Relaxed crystal structures

GeSi2O6 (P43212), relaxed in r2SCAN:
{"group": "P4_32_12", "cell": {"a": 4.983, "c": 20.776}, "sites": [["Ge", "4a", 0.318, 0.318, 0], ["Si", "8b", 0.3182, 0.2977, 0.3344], ["O", "8b", 0.2346, 0.1344, 0.068], ["O", "8b", 0.2372, 0.1024, 0.3932], ["O", "8b", 0.2294, 0.1538, 0.731]]}

Ge4Si5O18 (C2/c), relaxed in r2SCAN:
{"group": "I2/a", "cell": {"a": 8.708, "b": 4.899, "c": 32.87, "beta": 90.7}, "sites": [["Si", "4e", 0.25, 0.9603, 0], ["Si", "8f", 0.0157, 0.2497, 0.0542], ["Si", "8f", 0.9804, 0.7495, 0.1085], ["Ge", "8f", 0.7518, 0.4606, 0.1646], ["Ge", "8f", 0.5233, 0.7825, 0.2212], ["O", "8f", 0.1756, 0.1535, 0.0345], ["O", "8f", 0.88, 0.2328, 0.0203], ["O", "8f", 0.9717, 0.0596, 0.0926], ["O", "8f", 0.0322, 0.5588, 0.0708], ["O", "8f", 0.8119, 0.6623, 0.1244], ["O", "8f", 0.1004, 0.7351, 0.1465], ["O", "8f", 0.7028, 0.6635, 0.2062], ["O", "8f", 0.396, 0.7637, 0.1801], ["O", "8f", 0.4554, 0.6244, 0.2652]]}
